Relaxed surfaces of Ta5GaSn2 (I4/mcm)

Miller indices refer to the conventional cell with roughly a = 10.6 Å, c = 5.2 Å. A slab's termination, or an adsorbate's site, needn't be the most stable one. Unless it was free, the lattice is the bulk crystal's, which may come from another functional.

A (110) slab (2 Ga, 4 Sn and 10 Ta atoms), relaxed in RPBE with the first 7 atoms held:
16
Lattice="5.2442 0 0 2.6221 7.564 0 0 0 20.8745" pbc="T T F"
Ga 1.311 0 9.642
Ga 3.933 0 9.642
Ta 2.622 2.192 10.767
Ta 2.622 5.372 10.767
Sn 5.244 3.782 10.865
Ta 5.244 1.124 11.835
Ta 5.244 6.44 11.835
Ta 2.622 0.751 7.507
Ta 2.622 6.813 7.507
Sn 2.622 3.782 8.034
Ta 5.244 2.05 8.486
Ta 5.244 5.514 8.486
Ta 1.312 3.782 13.221
Ta 3.932 3.782 13.221
Sn 2.622 1.203 13.623
Sn 2.622 6.361 13.623

A (110) slab (2 Ga, 4 Sn and 10 Ta atoms), relaxed in RPBE with the first 7 atoms held:
16
Lattice="5.2442 0 0 2.6221 7.564 0 0 0 20.8745" pbc="T T F"
Ta 2.622 0.751 6.257
Ta 2.622 6.813 6.257
Sn 2.622 3.782 6.784
Ta 5.244 2.05 7.236
Ta 5.244 5.514 7.236
Ga 1.311 0 8.392
Ga 3.933 0 8.392
Ta 2.622 2.269 9.337
Sn 5.244 3.782 9.324
Ta 2.622 5.295 9.337
Ta 5.244 1.206 10.593
Ta 5.244 6.358 10.593
Ta 3.955 3.782 11.749
Ta 6.534 3.782 11.749
Sn 2.622 1.243 12.203
Sn 2.622 6.321 12.203

A (110) slab (2 Ga, 4 Sn and 10 Ta atoms), relaxed in RPBE with the first 9 atoms held:
16
Lattice="5.2442 0 0 2.6221 7.564 0 0 0 20.8745" pbc="T T F"
Sn 2.622 1.203 6.001
Sn 2.622 6.361 6.001
Ta 1.312 3.782 6.403
Ta 3.932 3.782 6.403
Ta 5.244 1.124 7.79
Ta 5.244 6.44 7.79
Sn 5.244 3.782 8.759
Ta 2.622 2.192 8.858
Ta 2.622 5.372 8.858
Ga 1.311 0 9.807
Ga 3.933 0 9.807
Ta 5.244 2.011 11.061
Ta 5.244 5.553 11.061
Sn 2.622 3.782 11.565
Ta 2.622 0.741 11.982
Ta 2.622 6.823 11.982

A (110) slab with H added as an adsorbate (2 Ga, 1 H, 4 Sn and 10 Ta atoms), relaxed in RPBE with the first 7 atoms held:
17
Lattice="5.2442 0 0 2.6221 7.564 0 0 0 20.8745" pbc="T T F"
Ta 2.622 0.751 6.257
Ta 2.622 6.813 6.257
Sn 2.622 3.782 6.784
Ta 5.244 2.05 7.236
Ta 5.244 5.514 7.236
Ga 1.311 0 8.392
Ga 3.933 0 8.392
Ta 2.618 2.263 9.332
Ta 2.618 5.301 9.332
Sn 5.24 3.782 9.356
Ta 5.241 1.193 10.581
Ta 5.241 6.371 10.581
Ta 3.951 3.781 11.804
Ta 6.523 3.782 11.807
Sn 2.616 1.246 12.176
Sn 2.618 6.317 12.175
H 5.234 3.779 13.278

A (110) slab with H added as an adsorbate (2 Ga, 1 H, 4 Sn and 10 Ta atoms), relaxed in RPBE with the first 9 atoms held:
17
Lattice="5.2442 0 0 2.6221 7.564 0 0 0 20.8745" pbc="T T F"
Sn 2.622 1.203 6.001
Sn 2.622 6.361 6.001
Ta 1.312 3.782 6.403
Ta 3.932 3.782 6.403
Ta 5.244 1.124 7.79
Ta 5.244 6.44 7.79
Sn 5.244 3.782 8.759
Ta 2.622 2.192 8.858
Ta 2.622 5.372 8.858
Ga 1.307 0.003 9.812
Ga 6.548 7.548 9.796
Ta 5.205 2.004 11.049
Ta 5.228 5.532 11.048
Sn 2.594 3.759 11.572
Ta 2.633 0.731 11.978
Ta 2.61 6.737 11.957
H 4.565 0.963 12.675

A (110) slab with H added as an adsorbate (2 Ga, 1 H, 4 Sn and 10 Ta atoms), relaxed in RPBE with the first 9 atoms held:
17
Lattice="5.2442 0 0 2.6221 7.564 0 0 0 20.8745" pbc="T T F"
Sn 2.622 1.203 6.001
Sn 2.622 6.361 6.001
Ta 1.312 3.782 6.403
Ta 3.932 3.782 6.403
Ta 5.244 1.124 7.79
Ta 5.244 6.44 7.79
Sn 5.244 3.782 8.759
Ta 2.622 2.192 8.858
Ta 2.622 5.372 8.858
Ga 1.311 0 9.804
Ga 3.933 0 9.852
Ta 5.264 2.044 11.034
Ta 5.225 5.52 11.034
Sn 2.622 3.782 11.56
Ta 2.547 0.695 12.047
Ta 2.697 6.869 12.047
H 1.311 0 13.383

A (110) slab with H added as an adsorbate (2 Ga, 1 H, 4 Sn and 10 Ta atoms), relaxed in RPBE with the first 9 atoms held:
17
Lattice="5.2442 0 0 2.6221 7.564 0 0 0 20.8745" pbc="T T F"
Sn 2.622 1.203 6.001
Sn 2.622 6.361 6.001
Ta 1.312 3.782 6.403
Ta 3.932 3.782 6.403
Ta 5.244 1.124 7.79
Ta 5.244 6.44 7.79
Sn 5.244 3.782 8.759
Ta 2.622 2.192 8.858
Ta 2.622 5.372 8.858
Ga 3.946 7.56 9.827
Ga 6.543 7.56 9.827
Ta 5.244 2.004 11.061
Ta 5.244 5.514 11.065
Sn 2.622 3.761 11.561
Ta 2.622 6.811 11.981
Ta 2.622 0.695 12.107
H 2.622 0.732 13.916
